Relaxed surfaces of Nb2ZrMoAs4 (Pm)

Miller indices refer to the conventional cell with roughly a = 6.3 Å, b = 3.5 Å, c = 6.5 Å, beta = 90.1°. A slab's termination, or an adsorbate's site, needn't be the most stable one. Unless it was free, the lattice is the bulk crystal's, which may come from another functional.

A (101) slab (12 As, 3 Mo, 6 Nb and 3 Zr atoms), relaxed in r2SCAN with the first 8 atoms held:
24
Lattice="3.5385 0 0 0 9.0784 0 0 0 27.5202" pbc="T T F"
As 1.769 3.467 12.058
As 1.769 7.299 12.604
Mo 1.769 0.792 12.86
Nb 0 5.275 12.857
Zr 0 8.033 14.547
As 0 1.566 14.628
Nb 1.769 3.563 14.608
As 0 5.309 15.462
As 1.769 7.997 7.508
As 1.769 2.94 7.921
Nb 0 0.816 8.315
Mo 1.769 5.503 8.442
Zr 0 3.612 9.937
As 0 6.203 10.113
Nb 1.769 8.247 10.068
As 0 0.92 10.895
As 1.769 7.791 16.618
As 1.769 2.603 17.135
Nb 0 0.576 17.379
Mo 1.769 5.168 17.496
Zr 0 3.333 19.021
Nb 1.769 8.054 19.119
As 0 5.984 19.258
As 0 0.753 20

A (10-1) slab (12 As, 3 Mo, 6 Nb and 3 Zr atoms), relaxed in r2SCAN with the first 10 atoms held:
24
Lattice="3.5385 0 0 0 9.1199 0 0 0 27.4749" pbc="T T F"
As 0 3.698 10.9
As 1.769 1.195 12.037
As 1.769 6.32 12.729
Zr 0 8.393 12.825
Nb 1.769 3.774 12.896
Mo 1.769 1.01 14.616
Nb 0 5.571 14.559
As 0 2.968 14.665
As 0 8.383 15.437
As 1.769 5.881 16.575
As 1.769 5.765 7.562
As 1.769 1.642 8.113
Zr 0 3.788 8.297
Nb 1.769 8.192 8.479
Nb 0 0.918 9.971
Mo 1.769 5.456 10.123
As 0 7.428 10.165
As 1.769 1.845 17.222
Zr 0 3.949 17.344
Nb 1.769 8.444 17.512
Nb 0 1.12 18.99
Mo 1.769 5.603 19.083
As 0 7.632 19.382
As 0 3.864 19.988

A (011) slab (16 As, 4 Mo, 8 Nb and 4 Zr atoms), relaxed in r2SCAN with the first 12 atoms held:
32
Lattice="6.3446 0 0 0.0298 7.4203 0 0 0 26.4349" pbc="T T F"
Nb 0.047 0.237 11.474
Zr 3.142 3.953 11.478
Mo 3.208 0.917 11.844
Nb 6.355 4.661 11.862
As 1.235 2.385 12.64
As 1.905 6.232 12.714
As 5.017 0.666 13.72
As 4.523 4.471 13.772
Zr 3.142 2.266 14.588
Nb 0.077 5.969 14.585
Nb 6.355 2.974 14.972
Mo 3.238 6.65 14.954
As 4.601 0.498 7.486
As 5.001 3.973 7.545
Zr 3.315 5.732 8.345
Nb 6.293 1.946 8.616
Nb 6.286 6.402 8.883
Mo 3.322 2.623 8.957
As 1.326 4.168 9.339
As 1.918 0.522 9.503
As 4.487 6.178 10.695
As 5.066 2.396 10.76
As 1.26 0.7 15.702
As 1.912 4.532 15.699
As 5.065 6.362 16.944
As 4.52 2.74 17.041
Nb 0.158 4.231 17.576
Zr 3.073 0.504 17.707
Mo 3.093 4.972 17.763
Nb 0.155 1.242 17.901
As 1.287 6.356 18.847
As 1.9 2.829 18.872

A (210) slab (20 As, 5 Mo, 10 Nb and 5 Zr atoms), relaxed in r2SCAN with the first 16 atoms held:
40
Lattice="6.5223 0 0 -0.029 9.5045 0 0 0 26.1162" pbc="T T F"
Mo 1.989 3.417 11.337
Nb 1.2 8.16 11.348
As 2.672 0.894 11.5
As 0.548 5.62 11.53
As 3.649 7.374 12.224
As 6.038 2.552 12.302
Nb 5.303 0.009 12.487
Zr 4.483 4.786 12.46
Nb 1.229 1.29 13.71
Mo 1.989 6.052 13.699
As 2.672 3.529 13.862
As 0.548 8.255 13.892
As 3.678 0.504 14.586
As 6.038 5.187 14.664
Nb 5.303 2.644 14.849
Zr 4.483 7.421 14.822
As 3.694 2.043 7.44
As 5.816 6.625 7.426
Zr 4.488 9.03 7.826
Nb 5.186 4.21 7.963
As 0.669 3.061 8.92
As 2.522 7.87 8.961
Mo 2.041 0.906 9.116
Nb 1.1 5.657 9.072
As 3.592 4.749 9.848
As 6.048 9.436 9.895
Zr 4.491 2.14 10.061
Nb 5.249 6.856 10.059
Nb 1.241 3.934 16.121
Mo 1.967 8.705 16.078
As 2.737 6.134 16.227
As 0.456 1.335 16.252
Nb 5.437 5.219 17.128
Zr 4.34 0.501 17.191
As 3.83 3.136 17.184
As 5.923 7.804 17.169
Mo 1.915 1.855 18.099
Nb 1.256 6.542 18.185
As 0.762 4.09 18.736
As 2.298 8.962 18.694
